Relaxed surfaces of HoScO3 (Pnma)

Miller indices refer to the conventional cell with roughly a = 5.7 Å, b = 7.9 Å, c = 5.4 Å. A slab's termination, or an adsorbate's site, needn't be the most stable one. Unless it was free, the lattice is the bulk crystal's, which may come from another functional.

A (010) slab (8 Ho, 24 O and 8 Sc atoms), relaxed in r2SCAN+rVV10:
40
Lattice="5.3744 0 0 0 5.6828 0 0 0 31.0548" pbc="T T F"
Sc 0.029 5.536 7.818
O 3.999 1.022 8.131
O 4.397 4.029 8.242
O 0.865 0.397 9.511
Ho 5.144 2.493 9.614
Ho 2.938 5.239 9.614
O 1.798 3.312 9.711
O 3.741 1.121 10.994
O 4.285 3.982 11.045
Sc 2.584 2.839 11.545
Sc 0.022 0 11.618
O 0.997 1.712 12.185
O 1.617 4.567 12.242
O 4.657 5.37 13.548
Ho 2.565 0.371 13.604
O 3.353 2.513 13.55
Ho 0.053 3.205 13.592
O 0.975 1.767 15.025
O 1.683 4.625 15.069
Sc 2.667 2.843 15.515
Sc 5.354 5.681 15.54
O 3.662 1.075 16.03
O 4.371 3.899 15.986
O 0.666 0.328 17.505
Ho 5.252 2.471 17.451
O 1.97 3.154 17.506
Ho 2.741 5.32 17.463
O 4.304 3.958 18.812
O 3.684 1.129 18.87
Sc 2.709 2.842 19.437
Sc 5.271 0.003 19.51
O 1.598 4.543 20.009
O 1.054 1.721 20.061
O 4.485 5.212 21.344
Ho 2.457 0.349 21.441
Ho 0.25 3.285 21.441
O 3.553 2.444 21.544
O 1.71 4.496 22.813
O 1.312 1.819 22.924
Sc 2.716 2.988 23.237

A (010) slab (12 Ho, 36 O and 12 Sc atoms), relaxed in r2SCAN+rVV10 with the first 26 atoms held:
60
Lattice="5.3744 0 0 0 5.6828 0 0 0 38.9122" pbc="T T F"
O 1.018 1.746 14.986
O 1.669 4.587 14.986
Sc 0 0 15.527
Sc 2.687 2.841 15.527
O 3.705 1.096 16.069
O 4.356 3.937 16.069
O 0.712 0.329 17.492
Ho 5.262 2.473 17.492
O 1.976 3.17 17.492
Ho 2.799 5.315 17.492
O 3.705 1.096 18.915
O 4.356 3.937 18.915
Sc 0 0 19.456
Sc 2.687 2.841 19.456
O 1.018 1.746 19.998
O 1.669 4.587 19.998
Ho 2.575 0.368 21.42
O 3.399 2.512 21.42
Ho 0.112 3.209 21.42
O 4.663 5.354 21.42
O 1.018 1.746 22.843
O 1.669 4.587 22.843
Sc 0 0 23.385
Sc 2.687 2.841 23.385
O 3.705 1.096 23.926
O 4.356 3.937 23.926
Sc 0.049 5.528 7.803
O 4.02 1.014 8.12
O 4.422 4.018 8.228
O 0.886 0.384 9.498
Ho 5.179 2.486 9.599
Ho 2.959 5.233 9.604
O 1.834 3.298 9.694
O 3.768 1.116 10.982
O 4.32 3.975 11.032
Sc 2.624 2.835 11.532
Sc 0.041 5.68 11.605
O 1.03 1.71 12.16
O 1.65 4.572 12.198
O 4.672 5.361 13.542
Ho 2.579 0.371 13.578
O 3.395 2.512 13.55
Ho 0.105 3.202 13.564
Ho 5.266 2.47 25.334
Ho 2.792 5.322 25.348
O 0.708 0.33 25.362
O 1.985 3.163 25.37
O 4.337 3.952 26.714
O 3.717 1.132 26.753
Sc 2.728 2.844 27.307
Sc 5.311 0.006 27.38
O 1.081 1.725 27.93
O 1.633 4.549 27.881
O 4.521 5.226 29.218
Ho 2.492 0.355 29.314
Ho 0.272 3.291 29.309
O 3.573 2.457 29.415
O 1.735 4.507 30.684
O 1.333 1.828 30.792
Sc 2.736 2.997 31.109
